Relaxed crystal structures

K2CoO3 (Cmme), relaxed in r2SCAN+U:
{"group": "Cmme", "cell": {"a": 5.707, "b": 11.839, "c": 6.458}, "sites": [["K", "8m", 0, 0.1008, 0.2791], ["Co", "4g", 0, 0.25, 0.8257], ["O", "4e", 0.25, 0.25, 0], ["O", "8m", 0, 0.1236, 0.6866]]}

BaCo2O4 (P21), relaxed in r2SCAN+U:
{"group": "P2_1", "cell": {"a": 5.35, "b": 8.986, "c": 5.365, "beta": 121.21}, "sites": [["Ba", "2a", 0.0008, 0.25, -0.0038], ["Co", "2a", 0.3243, 0.0458, 0.6738], ["Co", "2a", 0.3357, 0.4537, 0.6757], ["O", "2a", 0.3303, 0.2493, 0.706], ["O", "2a", 0.3045, 0.996, -0.0086], ["O", "2a", -0.0139, 0.007, 0.3161], ["O", "2a", 0.6365, -0.0076, 0.6432]]}

CsCoO2 (Ima2), relaxed in r2SCAN+U:
{"group": "Ima2", "cell": {"a": 5.789, "b": 8.739, "c": 5.699}, "sites": [["Cs", "4b", 0.25, 0.6252, 0], ["Co", "4b", 0.25, 0.1258, -0.0036], ["O", "4a", 0, 0, 0.0512], ["O", "4b", 0.25, 0.2925, 0.1978]]}
